Relaxed structures from a DFT study of the Si-terminated fluorite NiSi2(111) / C11b WSi2(110) junction

They can include metastable forms and reference structures, such as a clean host or a free molecule. Learned potentials proposed many of the starting structures, and made any amorphous part.

The stack (16 Ni, 62 Si and 15 W atoms), relaxed in r2SCAN under constraints:
93
Lattice="7.7341 0 0 -3.8906 6.6842 0 0 0 36" pbc="T T F"
Si 1.952 1.101 6.5
Si 5.819 1.101 6.5
Si 0.006 4.443 6.5
Si 3.873 4.443 6.5
Ni -1.926 3.331 7.253
Ni 1.941 3.331 7.253
Ni -3.871 6.673 7.253
Ni -0.004 6.673 7.253
Si 0.009 2.218 8.006
Si 3.876 2.218 8.006
Si -1.936 5.56 8.006
Si 1.931 5.56 8.006
Si -1.928 3.332 9.581
Si 1.939 3.332 9.581
Si -3.874 6.675 9.581
Si -0.007 6.675 9.581
Ni 0.006 2.22 10.334
Ni 3.873 2.22 10.334
Ni -1.939 5.562 10.334
Ni 1.928 5.562 10.334
Si 1.941 1.107 11.087
Si 5.808 1.107 11.087
Si -0.004 4.449 11.087
Si 3.863 4.449 11.087
Si 1.926 5.569 12.646
Si 0.001 2.215 12.663
Si 3.859 2.229 12.664
Si -1.937 5.565 12.666
Ni 1.933 1.107 13.431
Ni 5.788 1.096 13.409
Ni 0.025 4.451 13.405
Ni 3.843 4.475 13.41
Si -1.939 3.345 14.09
Si 7.727 0.004 14.207
Si 1.94 3.333 14.203
Si -0.023 6.674 14.193
Si 0.023 4.449 15.739
Si 1.931 1.097 15.792
Si 5.786 1.107 15.751
Si 3.851 4.464 15.758
Ni -1.922 3.367 16.333
Ni 1.938 3.31 16.521
Ni -0.019 6.683 16.498
Ni 3.829 6.673 16.517
Si 1.881 5.538 17.149
Si -0.075 2.207 17.152
Si 3.928 2.281 17.19
Si -1.903 5.544 17.176
Si -1.898 3.361 18.844
Si 4.598 1.126 19.347
Si 0.713 3.382 19.258
Si -3.225 5.606 19.35
W -0.571 1.139 19.398
Si 1.982 1.137 19.433
W 3.258 3.335 19.42
W -0.628 5.628 19.385
Si 1.981 5.609 19.429
Si 3.906 0.017 21.623
Si 0.033 2.259 21.577
Si 2.622 2.253 21.624
Si -1.262 4.455 21.568
W 1.32 4.478 21.649
Si 3.923 4.452 21.616
W 1.332 0.01 21.661
Si 6.499 0.024 21.658
W 5.195 2.228 21.677
W -0.592 1.129 23.928
Si 1.978 1.126 23.909
Si 4.562 1.136 23.891
Si -1.893 3.356 23.902
Si 0.681 3.361 23.9
W 3.258 3.36 23.926
Si -3.189 5.584 23.911
W -0.617 5.582 23.921
Si 1.959 5.58 23.906
W 1.34 0.017 26.187
Si 3.914 0.009 26.187
Si 6.5 0.024 26.187
Si 0.039 2.237 26.187
W 5.199 2.245 26.187
Si 2.626 2.252 26.187
Si -1.249 4.48 26.187
W 1.324 4.473 26.187
Si 3.898 4.465 26.187
W -0.597 1.131 28.468
Si 1.977 1.123 28.468
Si 4.563 1.138 28.468
Si -1.898 3.351 28.468
Si 0.688 3.366 28.468
W 3.262 3.359 28.468
Si -3.187 5.594 28.468
W -0.613 5.587 28.468
Si 1.961 5.579 28.468

The stack (16 Ni, 62 Si and 15 W atoms), relaxed in r2SCAN under constraints:
93
Lattice="7.7341 0 0 -3.8906 6.6842 0 0 0 36" pbc="T T F"
Si 1.952 1.101 6.5
Si 5.819 1.101 6.5
Si 0.006 4.443 6.5
Si 3.873 4.443 6.5
Ni -1.926 3.331 7.253
Ni 1.941 3.331 7.253
Ni -3.871 6.673 7.253
Ni -0.004 6.673 7.253
Si 0.009 2.218 8.006
Si 3.876 2.218 8.006
Si -1.936 5.56 8.006
Si 1.931 5.56 8.006
Si -1.928 3.332 9.581
Si 1.939 3.332 9.581
Si -3.874 6.675 9.581
Si -0.007 6.675 9.581
Ni 0.006 2.22 10.334
Ni 3.873 2.22 10.334
Ni -1.939 5.562 10.334
Ni 1.928 5.562 10.334
Si 1.941 1.107 11.087
Si 5.808 1.107 11.087
Si -0.004 4.449 11.087
Si 3.863 4.449 11.087
Si 3.868 2.227 12.646
Si 0.006 2.223 12.666
Si -1.947 5.557 12.663
Si 1.911 5.571 12.665
Ni 1.968 1.108 13.407
Ni 5.785 1.133 13.411
Ni -0.015 4.449 13.432
Ni 3.84 4.437 13.41
Si 0.004 0.003 14.091
Si 1.92 3.331 14.195
Si 5.779 3.346 14.208
Si -0.008 6.675 14.205
Si 1.963 1.106 15.743
Si 5.792 1.122 15.76
Si -0.018 4.439 15.794
Si 3.835 4.449 15.753
Ni 0.017 0.024 16.336
Ni 1.922 3.34 16.501
Ni 5.771 3.332 16.519
Ni -0.011 6.652 16.525
Si 0.037 2.202 17.179
Si 3.826 2.196 17.151
Si -2.025 5.55 17.156
Si 1.978 5.623 17.194
Si 0.04 0.018 18.848
Si 2.65 0.039 19.265
Si 2.644 4.466 19.349
Si -1.288 2.264 19.354
W 1.31 2.285 19.39
Si 3.917 2.266 19.432
W -2.524 4.481 19.402
Si 0.028 4.479 19.437
W 1.306 6.677 19.424
Si 0.675 1.112 21.574
Si 5.86 1.109 21.62
Si 1.952 3.359 21.628
Si -1.921 5.6 21.582
Si 0.669 5.595 21.629
W 3.257 1.135 21.655
W -0.621 3.351 21.667
Si 4.546 3.365 21.662
W 3.242 5.569 21.683
Si 0.044 0.012 23.908
Si 2.617 0.017 23.906
W 5.195 0.017 23.932
Si -1.252 2.24 23.916
W 1.32 2.238 23.927
Si 3.896 2.237 23.912
W -2.546 4.47 23.934
Si 0.024 4.467 23.914
Si 2.607 4.476 23.896
Si 0.687 1.135 26.194
W 3.261 1.128 26.194
Si 5.834 1.121 26.194
Si 1.96 3.349 26.194
W -0.614 3.356 26.194
Si 4.546 3.363 26.194
Si -1.915 5.577 26.194
Si 0.671 5.592 26.194
W 3.245 5.584 26.194
Si 0.038 0.007 28.475
Si 2.624 0.021 28.475
W 5.198 0.014 28.475
Si -1.251 2.249 28.475
W 1.323 2.242 28.475
Si 3.897 2.235 28.475
W -2.552 4.47 28.475
Si 0.022 4.463 28.475
Si 2.608 4.478 28.475

The stack (15 Ni, 60 Si and 15 W atoms), relaxed in r2SCAN under constraints:
90
Lattice="7.7341 0 0 -3.8906 6.6842 0 0 0 36" pbc="T T F"
Si 1.952 1.101 6.5
Si 5.819 1.101 6.5
Si 0.006 4.443 6.5
Si 3.873 4.443 6.5
Ni -1.926 3.331 7.253
Ni 1.941 3.331 7.253
Ni -3.871 6.673 7.253
Ni -0.004 6.673 7.253
Si 0.009 2.218 8.006
Si 3.876 2.218 8.006
Si -1.936 5.56 8.006
Si 1.931 5.56 8.006
Si -1.928 3.332 9.581
Si 1.939 3.332 9.581
Si -3.874 6.675 9.581
Si -0.007 6.675 9.581
Ni 0.006 2.22 10.334
Ni 3.873 2.22 10.334
Ni -1.939 5.562 10.334
Ni 1.928 5.562 10.334
Si 1.941 1.107 11.087
Si 5.808 1.107 11.087
Si -0.004 4.449 11.087
Si 3.863 4.449 11.087
Si -1.942 5.564 12.627
Si -0.021 2.229 12.678
Si 3.885 2.213 12.659
Si 1.906 5.581 12.677
Ni 1.949 1.08 13.389
Ni -0.049 4.475 13.404
Ni 3.891 4.456 13.389
Ni 5.789 1.118 13.475
Si 1.94 3.332 13.993
Si 7.729 0.002 14.216
Si -1.94 3.34 14.271
Si -0.019 6.681 14.271
Si 1.823 1.065 15.699
Si 3.838 4.569 15.699
Si 5.854 1.08 15.842
Si -0.412 4.683 15.841
Si 1.551 3.55 16.32
Ni 3.805 0.107 16.65
Ni -3.862 6.665 16.561
Ni 5.664 3.339 16.65
Si 3.608 2.371 16.807
Si 0.674 1.095 18.501
W 5.836 1.09 18.476
Si -0.551 3.303 18.519
W -1.905 5.541 18.542
Si 0.71 5.497 18.519
Si 3.235 5.548 18.5
Si 3.18 1.04 18.728
W 1.989 3.302 18.73
Si 4.543 3.41 18.728
Si -1.258 2.198 20.802
W -3.854 6.661 20.828
Si 1.31 6.663 20.802
Si 1.309 2.191 20.877
W 3.913 2.195 20.86
W 0.028 4.429 20.857
Si 2.607 4.448 20.877
Si -2.523 4.452 20.864
Si -1.275 6.622 20.864
Si 0.675 1.079 23.134
Si 3.267 1.089 23.143
W 5.842 1.087 23.121
Si -0.607 3.318 23.126
W 1.971 3.312 23.128
Si 4.544 3.311 23.143
W -1.914 5.546 23.132
Si 0.669 5.537 23.126
Si 3.249 5.555 23.134
Si -1.257 2.194 25.408
Si 1.33 2.208 25.408
W 3.904 2.201 25.408
Si -2.545 4.436 25.408
W 0.029 4.429 25.408
Si 2.603 4.422 25.408
Si -1.272 6.65 25.408
W -3.846 6.657 25.408
Si 1.314 6.664 25.408
Si 0.681 1.08 27.689
Si 3.267 1.094 27.689
W 5.841 1.087 27.689
Si -0.608 3.322 27.689
W 1.966 3.315 27.689
Si 4.54 3.308 27.689
W -1.909 5.543 27.689
Si 0.665 5.536 27.689
Si 3.252 5.55 27.689

The stack (16 Ni, 62 Si and 15 W atoms), relaxed in r2SCAN under constraints:
93
Lattice="7.7341 0 0 -3.8906 6.6842 0 0 0 36" pbc="T T F"
Si 1.952 1.101 6.5
Si 5.819 1.101 6.5
Si 0.006 4.443 6.5
Si 3.873 4.443 6.5
Ni -1.926 3.331 7.253
Ni 1.941 3.331 7.253
Ni -3.871 6.673 7.253
Ni -0.004 6.673 7.253
Si 0.009 2.218 8.006
Si 3.876 2.218 8.006
Si -1.936 5.56 8.006
Si 1.931 5.56 8.006
Si -1.928 3.332 9.581
Si 1.939 3.332 9.581
Si -3.874 6.675 9.581
Si -0.007 6.675 9.581
Ni 0.006 2.22 10.334
Ni 3.873 2.22 10.334
Ni -1.939 5.562 10.334
Ni 1.928 5.562 10.334
Si 1.941 1.107 11.087
Si 5.808 1.107 11.087
Si -0.004 4.449 11.087
Si 3.863 4.449 11.087
Si -1.948 5.563 12.646
Si 0.003 2.219 12.666
Si 3.873 2.229 12.663
Si 1.911 5.572 12.665
Ni 1.953 1.085 13.407
Ni 5.804 1.117 13.432
Ni -0.038 4.457 13.411
Ni 3.861 4.476 13.409
Si 1.921 3.338 14.091
Si 0.009 0.007 14.196
Si 5.78 3.348 14.207
Si -0.008 6.676 14.204
Si 1.952 1.089 15.743
Si 5.81 1.124 15.794
Si -0.026 4.455 15.759
Si 3.848 4.473 15.753
Ni 1.908 3.316 16.336
Ni 0.002 0.001 16.503
Ni 3.901 0.005 16.522
Ni -1.946 3.361 16.517
Si -1.941 5.611 17.149
Si 0.036 2.203 17.179
Si 3.839 2.3 17.156
Si 1.899 5.488 17.194
Si 1.923 3.301 18.849
Si 3.216 1.035 19.266
Si 3.232 5.497 19.347
W 0.602 1.064 19.392
Si 5.795 1.067 19.437
Si -0.686 3.319 19.353
W 4.51 3.271 19.402
Si -1.961 5.505 19.43
W 0.648 5.542 19.422
Si 1.296 2.202 21.574
Si 3.846 2.188 21.581
Si 0.017 4.406 21.619
Si 1.263 6.636 21.628
Si 3.841 6.652 21.628
W 6.443 2.195 21.667
W 2.58 4.426 21.682
Si 5.14 4.407 21.661
W -1.314 6.643 21.654
W 0.647 1.078 23.926
Si 3.22 1.074 23.905
Si 5.804 1.077 23.914
Si -0.648 3.3 23.915
Si 1.93 3.301 23.907
W 4.508 3.297 23.933
Si -1.946 5.536 23.91
W 0.627 5.531 23.931
Si 3.205 5.523 23.896
Si 1.282 2.18 26.193
Si 3.869 2.195 26.193
W 6.442 2.187 26.193
Si -0.006 4.423 26.193
W 2.567 4.415 26.193
Si 5.141 4.408 26.193
W -1.307 6.643 26.193
Si 1.266 6.636 26.193
Si 3.853 6.651 26.193
W 0.646 1.073 28.474
Si 3.22 1.066 28.474
Si 5.806 1.081 28.474
Si -0.655 3.294 28.474
Si 1.931 3.309 28.474
W 4.505 3.301 28.474
Si -1.944 5.537 28.474
W 0.63 5.529 28.474
Si 3.204 5.522 28.474

One of the parted halves (16 Ni and 32 Si atoms), relaxed in r2SCAN with the first 24 atoms held:
48
Lattice="7.7341 0 0 -3.8906 6.6842 0 0 0 36" pbc="T T F"
Si 1.952 1.101 6.5
Si 5.819 1.101 6.5
Si 0.006 4.443 6.5
Si 3.873 4.443 6.5
Ni -1.926 3.331 7.253
Ni 1.941 3.331 7.253
Ni -3.871 6.673 7.253
Ni -0.004 6.673 7.253
Si 0.009 2.218 8.006
Si 3.876 2.218 8.006
Si -1.936 5.56 8.006
Si 1.931 5.56 8.006
Si -1.928 3.332 9.581
Si 1.939 3.332 9.581
Si -3.874 6.675 9.581
Si -0.007 6.675 9.581
Ni 0.006 2.22 10.334
Ni 3.873 2.22 10.334
Ni -1.939 5.562 10.334
Ni 1.928 5.562 10.334
Si 1.941 1.107 11.087
Si 5.808 1.107 11.087
Si -0.004 4.449 11.087
Si 3.863 4.449 11.087
Si -0.001 2.225 12.658
Si 3.866 2.225 12.658
Si -1.947 5.567 12.658
Si 1.92 5.567 12.658
Ni 1.936 1.112 13.419
Ni 5.803 1.111 13.419
Ni -0.011 4.454 13.419
Ni 3.856 4.454 13.419
Si -1.941 3.34 14.179
Si 1.926 3.34 14.179
Si -3.885 6.682 14.179
Si -0.018 6.681 14.179
Si 1.932 1.111 15.783
Si 5.799 1.111 15.783
Si -0.013 4.453 15.783
Si 3.854 4.453 15.783
Ni 1.922 3.34 16.459
Ni 5.789 3.34 16.459
Ni -0.023 6.682 16.46
Ni 3.844 6.682 16.46
Si -0.009 2.227 17.15
Si 3.858 2.227 17.151
Si -1.954 5.569 17.151
Si 1.913 5.569 17.151

One of the parted halves (30 Si and 15 W atoms), relaxed in r2SCAN with the first 18 atoms held:
45
Lattice="7.7341 0 0 -3.8906 6.6842 0 0 0 36" pbc="T T F"
Si -1.257 2.194 25.408
Si 1.33 2.208 25.408
W 3.904 2.201 25.408
Si -2.545 4.436 25.408
W 0.029 4.429 25.408
Si 2.603 4.422 25.408
Si -1.272 6.65 25.408
W -3.846 6.657 25.408
Si 1.314 6.664 25.408
Si 0.681 1.08 27.689
Si 3.267 1.094 27.689
W 5.841 1.087 27.689
Si -0.608 3.322 27.689
W 1.966 3.315 27.689
Si 4.54 3.308 27.689
W -1.909 5.543 27.689
Si 0.665 5.536 27.689
Si 3.252 5.55 27.689
Si 0.672 1.062 18.526
Si 3.277 1.11 18.526
Si -0.598 3.338 18.526
Si 4.53 3.29 18.526
Si 0.656 5.518 18.526
Si 3.262 5.566 18.526
W 5.841 1.086 18.684
W 1.966 3.314 18.684
W -1.909 5.542 18.684
Si -1.256 2.195 20.827
Si 1.328 2.206 20.827
Si -2.547 4.434 20.827
Si 2.603 4.423 20.827
Si -1.272 6.651 20.827
Si 1.313 6.662 20.827
W 3.903 2.2 20.879
W 0.029 4.429 20.88
W -3.847 6.657 20.879
Si 0.685 1.087 23.124
Si 3.263 1.087 23.125
W 5.841 1.087 23.142
Si -0.612 3.315 23.124
W 1.966 3.315 23.141
Si 4.544 3.315 23.124
W -1.909 5.543 23.141
Si 0.669 5.543 23.124
Si 3.247 5.543 23.125
